Relaxed point defects in Sb2Zn4O9 (P-3c1)

Each is one defect in a periodic cell, named by the atoms that it adds and removes. Nearby atoms may have rearranged, and its site needn't be the most stable one. Unless it was free, the lattice is the bulk crystal's, which may come from another functional.

O in place of one Sb atom (O73Sb15Zn32, charge +2, atomic moments summing to 4.5 μB), loosely relaxed in r2SCAN:
120
Lattice="10.4114 0 0 5.2057 9.0165 0 0 0 13.9951" pbc="T T T"
Zn 5.217 2.999 0.278
Zn 10.417 2.984 0.28
Zn 7.813 7.514 0.275
Zn 13.037 7.513 0.278
O 3.5 0.112 1.15
O 3.577 5.919 1.137
O 8.695 0.121 1.171
O 0.986 1.43 1.195
O 6.221 1.458 1.231
O 3.377 2.887 1.221
O 8.565 2.954 1.158
O 6.055 4.645 1.221
O 11.245 4.604 1.192
O 8.803 5.983 1.207
O 5.984 7.448 1.186
O 11.217 7.42 1.197
Sb 7.832 4.526 2.026
Sb 12.998 4.496 2.002
Sb 10.433 8.984 2.014
Sb 5.212 9.009 2.15
Zn 2.628 1.504 2.579
Zn 7.781 1.516 2.566
Zn 5.212 5.967 2.563
Zn 10.418 5.994 2.681
O 9.539 1.333 3.345
O 4.449 7.578 3.305
O 1.582 0.068 3.372
O 4.481 1.264 3.489
O 7.061 3.248 3.485
O 12.26 3.222 3.482
O 4.08 4.5 3.472
O 9.29 4.497 3.513
O 7.071 5.832 3.509
O 12.285 5.784 3.479
O 9.686 7.728 3.498
O 11.927 8.995 3.507
Zn 10.348 2.829 4.304
Zn 5.212 3.006 4.337
Zn 13.145 7.492 4.272
Zn 7.75 7.627 4.268
Sb 7.804 4.539 4.99
Sb 12.99 4.484 4.971
Sb 10.428 8.994 4.986
O 5.718 7.658 5.721
O 6.008 1.557 5.792
O 11.317 1.971 5.845
O 3.609 3.048 5.782
O 8.765 3.062 5.794
O 6.042 4.409 5.795
O 11.249 4.407 5.801
O 13.756 6.062 5.794
O 8.507 6.165 5.8
O 11.458 7.565 5.799
O 14.067 8.746 5.818
O 15.459 8.83 5.826
O 8.637 8.866 5.777
Zn 2.644 1.487 6.711
Zn 7.815 1.561 6.742
Zn 10.408 6.027 6.703
Zn 5.109 5.909 6.795
Zn 5.208 2.99 7.281
Zn 10.411 3.048 7.346
Zn 12.975 7.443 7.348
Zn 7.886 7.494 7.355
O 1.731 0.084 8.103
O 6.992 0.121 8.169
O 4.232 1.438 8.178
O 9.423 1.438 8.16
O 1.848 2.909 8.246
O 7.026 2.932 8.205
O 4.361 4.602 8.223
O 9.543 4.648 8.183
O 12.023 5.931 8.227
O 6.811 5.982 8.176
O 4.41 7.406 8.214
O 9.696 7.432 8.186
Sb 5.241 0.006 9.001
Sb 2.609 4.488 9.042
Sb 7.795 4.518 9.002
Sb 5.205 9.003 8.977
Zn 2.619 1.499 9.654
Zn 7.828 1.51 9.664
Zn 5.204 6.011 9.702
Zn 10.417 6.006 9.683
O 8.949 0.001 10.491
O 0.751 1.263 10.47
O 5.964 1.274 10.49
O 3.352 3.22 10.527
O 8.554 3.235 10.491
O 6.339 4.514 10.502
O 11.545 4.504 10.526
O 3.35 5.775 10.522
O 8.548 5.792 10.487
O 5.96 7.74 10.483
O 11.17 7.741 10.493
O 8.953 9.015 10.483
Zn 5.218 3 11.334
Zn 10.423 3.001 11.329
Zn 7.825 7.512 11.334
Zn 13.026 7.509 11.335
Sb 2.609 4.5 12.015
Sb 7.824 4.511 11.988
Sb 5.22 9.013 11.974
Sb 10.427 9.005 11.987
O 4.464 1.574 12.802
O 9.667 1.585 12.79
O 12.041 3.035 12.814
O 6.828 3.056 12.799
O 4.368 4.361 12.819
O 9.576 4.385 12.796
O 7.045 6.088 12.803
O 12.252 6.09 12.812
O 9.44 7.545 12.788
O 14.642 7.562 12.792
O 6.973 8.882 12.794
O 12.181 8.894 12.8
Zn 2.621 1.488 13.664
Zn 7.827 1.508 13.652
Zn 5.204 6.006 13.66
Zn 10.419 6.004 13.714

O in place of one Sb atom (O73Sb15Zn32, charge -2, atomic moments summing to 0.9 μB), loosely relaxed in r2SCAN:
120
Lattice="10.4114 0 0 5.2057 9.0165 0 0 0 13.9951" pbc="T T T"
Zn 5.199 3.004 0.291
Zn 10.395 2.958 0.342
Zn 7.769 7.55 0.346
Zn 13.058 7.537 0.352
O 3.542 0.129 1.086
O 8.696 0.132 1.134
O 0.96 1.429 1.119
O 8.534 2.999 1.117
O 3.534 5.887 1.095
O 5.946 7.466 1.094
O 6.195 1.464 1.204
O 3.364 2.924 1.196
O 6.047 4.63 1.201
O 11.227 4.618 1.201
O 8.788 5.99 1.193
O 11.201 7.42 1.196
Sb 7.809 4.537 2.015
Sb 12.983 4.497 2.013
Sb 10.427 9.003 2.01
Sb 5.217 9.011 2.173
Zn 2.611 1.502 2.599
Zn 7.814 1.498 2.61
Zn 5.2 5.991 2.584
Zn 10.416 6.017 2.706
O 1.631 0.011 3.271
O 9.583 1.352 3.341
O 4.461 7.59 3.3
O 4.489 1.268 3.481
O 7.056 3.248 3.498
O 12.244 3.212 3.507
O 4.062 4.469 3.48
O 9.289 4.501 3.495
O 7.077 5.812 3.504
O 12.282 5.786 3.499
O 9.654 7.733 3.482
O 11.892 8.985 3.5
Zn 10.366 2.795 4.282
Zn 5.193 2.989 4.321
Zn 7.662 7.669 4.303
Zn 13.311 7.66 4.348
Sb 7.814 4.529 4.959
Sb 12.989 4.506 4.962
Sb 10.432 8.973 4.968
O 0.875 1.203 5.816
O 5.944 1.584 5.786
O 3.564 3.048 5.797
O 8.813 3.064 5.791
O 11.242 4.28 5.797
O 6.06 4.429 5.805
O 8.533 6.114 5.806
O 13.792 6.056 5.8
O 11.32 7.491 5.827
O 8.701 8.885 5.817
O 6.217 7.784 5.902
O 13.562 8.84 5.884
O 5.434 9.013 6.167
Zn 7.818 1.517 6.631
Zn 2.694 1.475 6.744
Zn 10.38 5.963 6.682
Zn 5.182 6.055 6.708
Zn 5.214 3.014 7.257
Zn 10.408 3.022 7.302
Zn 7.861 7.525 7.308
Zn 12.961 7.523 7.271
O 6.941 0.136 8.243
O 4.234 1.478 8.217
O 9.453 1.477 8.174
O 1.829 2.921 8.183
O 7.046 2.939 8.168
O 4.36 4.62 8.197
O 9.553 4.649 8.18
O 6.822 5.98 8.184
O 12.03 5.954 8.179
O 4.433 7.417 8.205
O 9.642 7.439 8.244
O 1.822 0.114 8.285
Sb 0.013 -0.001 8.972
Sb 5.198 0.013 9.041
Sb 2.602 4.503 8.999
Sb 7.796 4.518 9
Zn 7.808 1.502 9.628
Zn 2.592 1.504 9.699
Zn 5.196 6.022 9.661
Zn 10.413 6.022 9.665
O 3.73 0.01 10.516
O 8.932 0.003 10.454
O 5.941 1.289 10.517
O 11.134 1.293 10.478
O 3.337 3.233 10.487
O 8.54 3.234 10.469
O 6.322 4.509 10.476
O 11.53 4.508 10.474
O 8.538 5.789 10.482
O 13.741 5.791 10.479
O 5.941 7.739 10.481
O 11.143 7.742 10.516
Zn 5.201 3.008 11.344
Zn 10.409 3.013 11.349
Zn 13.005 7.529 11.346
Zn 7.8 7.51 11.354
Sb 5.192 0.008 12.014
Sb 10.401 0.008 11.961
Sb 7.807 4.5 11.978
Sb 13.014 4.524 11.98
O 9.621 1.599 12.737
O 14.611 7.554 12.73
O 6.964 8.903 12.731
O 4.413 1.602 12.79
O 6.823 3.039 12.776
O 12.035 3.065 12.78
O 4.37 4.401 12.767
O 9.567 4.396 12.768
O 7.03 6.076 12.776
O 12.22 6.095 12.77
O 9.422 7.545 12.785
O 12.154 8.903 12.802
Zn 2.554 1.495 13.722
Zn 7.832 1.485 13.728
Zn 10.408 6.012 13.73
Zn 5.204 6.056 13.713

O in place of one Sb atom (O73Sb15Zn32, charge -4, atomic moments summing to 0.9 μB), loosely relaxed in r2SCAN:
120
Lattice="10.4114 0 0 5.2057 9.0165 0 0 0 13.9951" pbc="T T T"
Zn 5.204 3.001 0.315
Zn 10.408 2.97 0.296
Zn 7.816 7.525 0.306
Zn 13.05 7.537 0.419
O 3.533 0.111 1.083
O 8.75 0.147 1.094
O 0.968 1.446 1.125
O 6.201 1.453 1.14
O 8.563 2.97 1.127
O 3.556 5.884 1.089
O 5.995 7.447 1.057
O 3.366 2.935 1.173
O 6.073 4.632 1.178
O 11.24 4.61 1.155
O 8.807 5.971 1.178
O 11.182 7.455 1.163
Sb 5.214 0.016 2.045
Sb 7.828 4.525 2.008
Sb 12.981 4.498 2.015
Sb 5.282 8.984 2.095
Zn 7.835 1.502 2.566
Zn 5.21 5.974 2.629
Zn 2.637 1.515 2.669
Zn 10.432 6.025 2.729
O 4.47 7.611 3.233
O 6.853 9.004 3.291
O 6.704 0.042 3.406
O 4.477 1.298 3.429
O 9.596 1.258 3.408
O 12.271 5.76 3.432
O 1.864 3.218 3.482
O 7.046 3.242 3.458
O 4.081 4.503 3.471
O 9.298 4.474 3.476
O 7.101 5.815 3.466
O 9.742 7.733 3.498
Zn 5.139 2.968 4.309
Zn 7.828 7.699 4.329
Zn 10.461 2.745 4.367
Zn 14.409 8.665 4.705
Sb 7.797 4.51 4.927
Sb 12.986 4.639 4.955
Sb 10.769 8.908 5.053
O 5.837 1.687 5.791
O 8.774 3.082 5.789
O 3.552 3.153 5.785
O 6.063 4.397 5.781
O 11.255 4.389 5.78
O 8.488 6.085 5.793
O 8.86 8.874 5.781
O 12.965 8.997 5.807
O 11.286 1.72 5.873
O 13.845 6.074 5.893
O 11.193 7.271 5.908
O 6.281 7.545 5.915
O 5.395 8.653 6.12
Zn 2.682 1.444 6.429
Zn 7.739 1.644 6.73
Zn 10.255 5.845 6.734
Zn 5.213 5.953 6.743
Zn 12.881 7.468 7.125
Zn 10.491 2.93 7.243
Zn 5.116 2.991 7.247
Zn 7.867 7.536 7.275
O 1.788 0.084 8.241
O 4.189 1.442 8.216
O 9.383 1.438 8.173
O 6.981 2.915 8.204
O 9.548 4.556 8.192
O 6.83 5.942 8.213
O 4.359 7.359 8.215
O 6.891 0.084 8.286
O 1.832 2.949 8.257
O 4.373 4.586 8.266
O 12.003 5.954 8.264
O 9.571 7.396 8.316
Sb 5.184 8.967 8.894
Sb 7.791 4.475 9.01
Sb 13.009 4.514 9.042
Sb 10.356 9.005 9.051
Zn 7.782 1.44 9.649
Zn 2.558 1.503 9.582
Zn 5.194 6.001 9.672
Zn 10.416 6.007 9.681
O 11.109 1.268 10.431
O 14.124 8.976 10.448
O 3.701 0.015 10.531
O 5.919 1.279 10.533
O 3.323 3.219 10.527
O 8.528 3.195 10.478
O 6.323 4.486 10.5
O 11.519 4.505 10.535
O 3.335 5.776 10.525
O 8.543 5.754 10.49
O 5.944 7.711 10.453
O 11.115 7.729 10.55
Zn 5.186 2.994 11.346
Zn 10.413 2.984 11.321
Zn 7.793 7.499 11.326
Zn 12.994 7.509 11.365
Sb 15.607 9.005 11.907
Sb 2.599 4.499 12.011
Sb 7.808 4.481 11.981
Sb 10.387 9.014 12.021
O 9.624 1.581 12.705
O 14.626 7.55 12.729
O 6.954 8.901 12.71
O 4.412 1.59 12.8
O 6.831 3.023 12.785
O 12.032 3.029 12.793
O 4.375 4.383 12.783
O 9.564 4.382 12.774
O 7.032 6.064 12.765
O 12.229 6.08 12.794
O 9.409 7.526 12.78
O 12.155 8.886 12.79
Zn 2.572 1.47 13.74
Zn 7.834 1.463 13.708
Zn 5.202 6.045 13.714
Zn 10.422 6.013 13.75

Zn in place of one O atom (O71Sb16Zn33, charge +2), loosely relaxed in r2SCAN:
120
Lattice="10.4114 0 0 5.2057 9.0165 0 0 0 13.9951" pbc="T T T"
Zn 10.287 3.144 0.114
Zn 5.195 2.99 0.249
Zn 7.753 7.453 0.255
Zn 12.97 7.47 0.271
O 3.439 0.067 1.109
O 3.231 2.839 1.09
O 5.929 7.352 1.147
O 8.525 0.078 1.189
O 6.12 1.459 1.2
O 8.586 2.901 1.181
O 6.022 4.573 1.185
O 11.216 4.553 1.188
O 3.539 5.905 1.158
O 8.762 5.931 1.162
O 11.128 7.412 1.183
Sb 10.384 0.063 1.784
Sb 2.571 4.453 1.974
Sb 7.779 4.478 1.989
Sb 10.376 9.001 2
Zn 2.354 1.357 2.103
Zn 5.177 6.025 2.592
Zn 10.377 6.004 2.615
Zn 7.822 1.468 2.661
O 4.521 7.799 3.389
O 4.423 1.28 3.512
O 9.682 1.31 3.521
O 1.841 3.132 3.459
O 7.091 3.196 3.484
O 4.045 4.467 3.452
O 9.259 4.53 3.48
O 7.028 5.751 3.475
O 12.254 5.756 3.452
O 9.661 7.74 3.5
O 11.875 9 3.474
O 1.632 0.061 3.588
Zn 5.249 3.018 4.272
Zn 10.345 3.035 4.302
Zn 7.795 7.442 4.294
Zn 13.06 7.515 4.257
Zn 2.646 1.503 4.609
Sb 15.609 9.008 4.909
Sb 7.792 4.505 4.972
Sb 12.993 4.557 4.951
Sb 10.471 8.991 4.985
O 3.487 2.999 5.731
O 13.809 6.107 5.735
O 11.288 1.539 5.772
O 5.987 1.589 5.774
O 8.801 3.066 5.796
O 6.025 4.36 5.768
O 11.247 4.379 5.759
O 8.557 6.105 5.775
O 11.416 7.52 5.776
O 6.181 7.56 5.765
O 13.868 8.882 5.754
O 8.69 9.005 5.804
Zn 7.827 1.493 6.672
Zn 5.208 6.015 6.684
Zn 10.4 6.01 6.693
Zn 2.587 1.499 7.094
Zn 5.251 3.004 7.273
Zn 10.394 3.029 7.269
Zn 7.778 7.496 7.264
Zn 13.019 7.518 7.26
O 4.329 4.609 8.135
O 9.624 7.465 8.146
O 6.958 0.128 8.154
O 4.249 1.515 8.243
O 9.453 1.451 8.155
O 7.064 2.925 8.167
O 9.56 4.654 8.17
O 6.798 5.957 8.164
O 12.033 5.967 8.154
O 4.428 7.43 8.193
O 1.768 0.075 8.265
O 1.773 2.939 8.25
Sb 5.213 0.001 8.981
Sb 7.804 4.516 8.977
Sb 13.012 4.53 8.993
Sb 15.598 9.012 9.011
Zn 7.797 1.511 9.613
Zn 5.207 6.017 9.635
Zn 10.398 6.018 9.618
Zn 2.597 1.509 9.82
O 8.918 0.03 10.489
O 5.948 1.265 10.465
O 11.127 1.296 10.512
O 3.333 3.246 10.497
O 8.538 3.23 10.466
O 6.314 4.502 10.457
O 11.542 4.543 10.475
O 3.348 5.798 10.477
O 8.528 5.79 10.452
O 11.149 7.725 10.453
O 5.927 7.753 10.51
O 8.929 9.011 10.482
Zn 10.398 3.045 11.222
Zn 5.214 3.003 11.285
Zn 7.798 7.504 11.294
Zn 13.013 7.522 11.306
Sb 7.779 4.512 11.938
Sb 10.426 8.993 11.936
Sb 10.374 0.011 11.979
Sb 13.004 4.543 11.964
O 4.483 1.59 12.731
O 11.983 3.068 12.746
O 9.552 4.438 12.719
O 7.015 6.096 12.748
O 9.391 7.574 12.746
O 6.83 3.046 12.769
O 4.333 4.371 12.794
O 12.211 6.098 12.785
O 14.607 7.563 12.78
O 6.908 8.938 12.847
O 12.155 8.877 12.774
O 9.652 1.578 12.875
Zn 2.661 1.545 13.357
Zn 7.763 1.478 13.711
Zn 5.187 5.999 13.674
Zn 10.368 6.06 13.664

Zn in place of one O atom (O71Sb16Zn33, charge +4), loosely relaxed in r2SCAN:
120
Lattice="10.4114 0 0 5.2057 9.0165 0 0 0 13.9951" pbc="T T T"
Zn 10.291 3.188 0.068
Zn 5.218 3.004 0.213
Zn 7.811 7.489 0.204
Zn 13.001 7.469 0.204
O 3.259 2.898 1.049
O 3.491 0.091 1.075
O 8.635 0.085 1.191
O 6.175 1.455 1.178
O 8.608 2.908 1.172
O 6.039 4.607 1.17
O 11.214 4.567 1.178
O 3.576 5.939 1.216
O 8.776 5.958 1.156
O 5.978 7.409 1.164
O 11.195 7.393 1.168
Sb 7.807 4.495 1.972
Sb 12.968 4.475 1.967
Sb 10.438 8.976 1.958
Sb 15.475 8.779 2.107
Zn 2.703 1.445 2.227
Zn 7.787 1.518 2.612
Zn 5.182 5.836 2.65
Zn 10.37 5.997 2.602
O 1.52 0.059 3.321
O 1.825 3.072 3.43
O 9.674 1.202 3.461
O 4.41 1.291 3.466
O 7.078 3.215 3.46
O 4.011 4.406 3.475
O 9.264 4.516 3.467
O 12.231 5.716 3.468
O 7.037 5.766 3.461
O 9.66 7.748 3.456
O 11.882 9.007 3.463
O 4.466 7.621 3.563
Zn 5.258 2.997 4.308
Zn 10.344 3.025 4.284
Zn 7.802 7.444 4.274
Zn 12.946 7.463 4.341
Zn 2.59 1.5 4.656
Sb 7.797 4.498 4.963
Sb 12.98 4.536 4.979
Sb 10.442 8.988 4.957
Sb 15.526 8.968 5.053
O 11.263 1.514 5.714
O 6.208 7.554 5.74
O 8.618 8.987 5.696
O 5.946 1.578 5.758
O 3.457 2.971 5.75
O 8.799 3.024 5.751
O 11.228 4.349 5.755
O 6.024 4.36 5.756
O 8.553 6.1 5.762
O 13.788 6.087 5.769
O 11.378 7.522 5.766
O 13.783 8.89 5.791
Zn 7.777 1.522 6.718
Zn 5.2 5.988 6.717
Zn 10.387 6.003 6.699
Zn 2.589 1.517 7.142
Zn 5.235 3.011 7.29
Zn 10.368 3.054 7.295
Zn 7.782 7.48 7.289
Zn 13.006 7.513 7.333
O 9.46 1.455 8.145
O 4.319 4.609 8.133
O 9.621 7.483 8.132
O 1.76 0.074 8.241
O 6.955 0.137 8.162
O 4.25 1.514 8.234
O 7.053 2.93 8.16
O 9.538 4.669 8.156
O 6.782 5.959 8.158
O 12.011 5.968 8.152
O 4.441 7.451 8.184
O 1.751 2.944 8.254
Sb 5.209 0.008 8.988
Sb 10.398 0.01 9.026
Sb 7.791 4.522 8.976
Sb 13.001 4.534 8.991
Zn 7.8 1.518 9.632
Zn 5.204 6.034 9.649
Zn 10.391 6.025 9.625
Zn 2.597 1.519 9.854
O 8.521 5.806 10.441
O 3.725 0.008 10.488
O 8.926 0.041 10.505
O 5.952 1.276 10.466
O 11.131 1.302 10.525
O 8.532 3.243 10.461
O 3.335 3.257 10.492
O 6.311 4.52 10.458
O 11.54 4.555 10.473
O 13.758 5.81 10.464
O 11.15 7.735 10.455
O 5.933 7.769 10.524
Zn 10.396 3.06 11.203
Zn 5.216 3.015 11.266
Zn 7.808 7.518 11.276
Zn 13.018 7.529 11.275
Sb 7.781 4.541 11.927
Sb 10.443 9.01 11.936
Sb 10.383 0.019 12.002
Sb 13.008 4.553 11.952
O 4.502 1.607 12.73
O 11.984 3.084 12.742
O 9.555 4.463 12.698
O 9.41 7.589 12.746
O 6.834 3.083 12.771
O 4.334 4.387 12.787
O 7.021 6.124 12.754
O 12.227 6.109 12.781
O 14.622 7.561 12.796
O 12.177 8.898 12.781
O 9.671 1.589 12.901
O 6.907 8.968 12.889
Zn 2.679 1.575 13.34
Zn 7.782 1.526 13.641
Zn 5.195 5.994 13.642
Zn 10.388 6.068 13.639

Zn in place of one O atom (O71Sb16Zn33, charge +3, atomic moments summing to 0.7 μB), loosely relaxed in r2SCAN:
120
Lattice="10.4114 0 0 5.2057 9.0165 0 0 0 13.9951" pbc="T T T"
Zn 10.285 3.165 0.091
Zn 5.207 2.998 0.227
Zn 7.778 7.462 0.228
Zn 12.987 7.465 0.243
O 3.462 0.073 1.086
O 3.242 2.863 1.073
O 8.548 0.075 1.203
O 6.14 1.46 1.188
O 8.596 2.905 1.18
O 6.028 4.591 1.175
O 11.214 4.554 1.185
O 3.557 5.916 1.178
O 8.769 5.94 1.158
O 5.96 7.357 1.179
O 11.16 7.395 1.174
Sb 15.548 8.961 1.929
Sb 7.787 4.486 1.982
Sb 12.974 4.464 1.969
Sb 10.411 8.981 1.97
Zn 2.615 1.401 2.232
Zn 7.803 1.498 2.635
Zn 5.173 5.951 2.619
Zn 10.37 5.996 2.612
O 4.496 7.739 3.446
O 1.575 0.066 3.477
O 4.397 1.288 3.474
O 9.684 1.282 3.486
O 1.84 3.112 3.456
O 7.083 3.206 3.474
O 4.031 4.444 3.46
O 9.258 4.526 3.476
O 12.243 5.741 3.455
O 7.03 5.758 3.469
O 9.656 7.746 3.473
O 11.87 9.011 3.463
Zn 5.25 3.007 4.281
Zn 10.343 3.037 4.294
Zn 7.79 7.446 4.283
Zn 13.005 7.498 4.282
Zn 2.6 1.503 4.675
Sb 7.789 4.505 4.968
Sb 12.99 4.553 4.962
Sb 10.451 8.989 4.964
Sb 15.572 8.992 4.952
O 3.473 2.993 5.748
O 13.802 6.108 5.74
O 6.189 7.56 5.743
O 11.269 1.524 5.753
O 5.963 1.585 5.754
O 8.799 3.05 5.775
O 6.021 4.361 5.762
O 11.24 4.369 5.756
O 8.553 6.106 5.769
O 11.398 7.523 5.761
O 13.831 8.889 5.755
O 8.652 8.994 5.752
Zn 7.806 1.505 6.688
Zn 5.204 6.008 6.696
Zn 10.396 6.01 6.692
Zn 2.587 1.508 7.14
Zn 5.242 3.01 7.278
Zn 10.378 3.042 7.28
Zn 7.778 7.483 7.277
Zn 13.015 7.517 7.28
O 6.959 0.132 8.148
O 4.323 4.612 8.132
O 12.026 5.969 8.15
O 9.625 7.475 8.132
O 4.255 1.514 8.238
O 9.458 1.452 8.154
O 7.06 2.924 8.157
O 9.55 4.663 8.162
O 6.788 5.955 8.161
O 4.434 7.44 8.187
O 1.765 0.068 8.259
O 1.758 2.943 8.256
Sb 5.216 0.002 8.981
Sb 7.797 4.516 8.974
Sb 13.007 4.535 8.994
Sb 15.599 9.015 9.024
Zn 7.801 1.51 9.619
Zn 5.206 6.024 9.642
Zn 10.396 6.02 9.618
Zn 2.598 1.514 9.852
O 8.525 5.795 10.445
O 8.92 0.032 10.5
O 5.952 1.266 10.463
O 11.13 1.298 10.521
O 8.535 3.234 10.461
O 3.338 3.251 10.494
O 6.314 4.506 10.456
O 11.542 4.548 10.474
O 3.35 5.803 10.475
O 11.148 7.728 10.451
O 5.931 7.758 10.521
O 8.932 9.015 10.483
Zn 10.397 3.052 11.215
Zn 5.218 3.004 11.277
Zn 7.803 7.507 11.285
Zn 13.014 7.522 11.295
Sb 7.781 4.522 11.934
Sb 10.433 8.998 11.938
Sb 10.379 0.013 11.991
Sb 13.007 4.545 11.961
O 4.489 1.596 12.727
O 11.985 3.072 12.745
O 9.555 4.446 12.705
O 7.016 6.105 12.748
O 9.399 7.578 12.745
O 6.836 3.058 12.77
O 4.335 4.375 12.791
O 12.219 6.1 12.785
O 14.616 7.564 12.797
O 12.164 8.883 12.777
O 9.661 1.58 12.893
O 6.904 8.949 12.874
Zn 2.67 1.555 13.366
Zn 7.773 1.492 13.685
Zn 5.192 5.994 13.658
Zn 10.377 6.061 13.65

Zn in place of one Sb atom (O72Sb15Zn33, charge -3), loosely relaxed in r2SCAN:
120
Lattice="10.4114 0 0 5.2057 9.0165 0 0 0 13.9951" pbc="T T T"
Zn 5.204 3.004 0.298
Zn 10.412 2.969 0.341
Zn 7.773 7.528 0.342
Zn 13.042 7.534 0.342
O 3.499 0.124 1.127
O 8.551 2.968 1.128
O 3.56 5.921 1.127
O 8.688 0.125 1.16
O 0.967 1.43 1.158
O 6.186 1.453 1.195
O 3.369 2.929 1.195
O 6.056 4.632 1.195
O 11.25 4.627 1.192
O 8.791 5.974 1.193
O 11.187 7.43 1.193
O 5.957 7.46 1.158
Sb 7.815 4.513 2.017
Sb 13.002 4.511 2.016
Sb 10.408 9.006 2.017
Sb 0.003 0 2.166
Zn 2.587 1.496 2.654
Zn 7.817 1.495 2.654
Zn 5.207 6.025 2.653
Zn 10.41 6.01 2.73
O 1.555 0.037 3.406
O 9.597 1.328 3.404
O 4.457 7.648 3.402
O 4.471 1.286 3.478
O 7.058 3.231 3.478
O 12.27 3.248 3.488
O 4.08 4.499 3.477
O 9.302 4.476 3.481
O 7.088 5.781 3.489
O 12.293 5.818 3.482
O 9.636 7.737 3.481
O 11.872 9.003 3.487
Zn 5.204 3.006 4.337
Zn 10.423 2.812 4.373
Zn 7.633 7.599 4.376
Zn 13.172 7.622 4.372
Sb 7.834 4.514 4.969
Sb 12.993 4.527 4.97
Sb 10.402 8.991 4.967
Zn 10.409 0 5.292
O 5.95 1.573 5.786
O 3.592 3.075 5.785
O 8.765 3.057 5.808
O 6.072 4.368 5.786
O 11.265 4.443 5.803
O 8.624 6.056 5.801
O 13.791 6.063 5.806
O 11.34 7.535 5.8
O 8.675 8.913 5.809
O 11.191 1.696 5.86
O 6.282 7.493 5.862
O 13.755 8.844 5.86
Zn 2.553 1.504 6.603
Zn 7.83 1.46 6.604
Zn 5.23 6.053 6.603
Zn 10.41 6.011 6.716
Zn 10.438 2.964 7.239
Zn 7.757 7.509 7.24
Zn 13.033 7.556 7.237
Zn 5.205 3.004 7.263
O 1.762 0.133 8.233
O 6.922 0.116 8.225
O 4.217 1.467 8.2
O 9.413 1.457 8.232
O 7.031 2.916 8.199
O 1.846 2.96 8.227
O 4.368 4.627 8.199
O 9.59 4.593 8.218
O 6.848 5.935 8.227
O 12.047 6.008 8.219
O 4.441 7.42 8.232
O 9.595 7.427 8.219
Sb 7.826 4.479 9.013
Sb 13.027 4.536 9.012
Sb 5.205 9.015 9.007
Sb 10.379 9.012 9.013
Zn 2.591 1.521 9.611
Zn 7.796 1.481 9.61
Zn 5.227 6.009 9.611
Zn 10.411 6.009 9.65
O 3.714 0.007 10.504
O 5.934 1.279 10.507
O 11.149 1.284 10.505
O 3.346 3.235 10.507
O 8.546 3.21 10.504
O 6.334 4.498 10.506
O 11.542 4.52 10.507
O 3.355 5.793 10.505
O 8.556 5.774 10.508
O 5.949 7.733 10.504
O 11.135 7.733 10.507
O 14.134 9.011 10.505
Zn 5.205 3.004 11.34
Zn 10.418 3.007 11.346
Zn 7.806 7.504 11.345
Zn 13.007 7.517 11.346
Sb 5.194 0.002 11.987
Sb 2.611 4.514 11.987
Sb 7.809 4.494 11.986
Sb 5.205 9.015 11.982
O 4.421 1.586 12.793
O 9.637 1.588 12.772
O 6.826 3.033 12.794
O 12.04 3.057 12.797
O 4.369 4.391 12.794
O 9.568 4.387 12.789
O 7.04 6.075 12.796
O 12.235 6.091 12.788
O 9.427 7.549 12.789
O 14.627 7.55 12.773
O 6.968 8.889 12.772
O 12.153 8.895 12.797
Zn 2.574 1.494 13.734
Zn 7.829 1.482 13.734
Zn 5.211 6.037 13.734
Zn 10.411 6.01 13.736
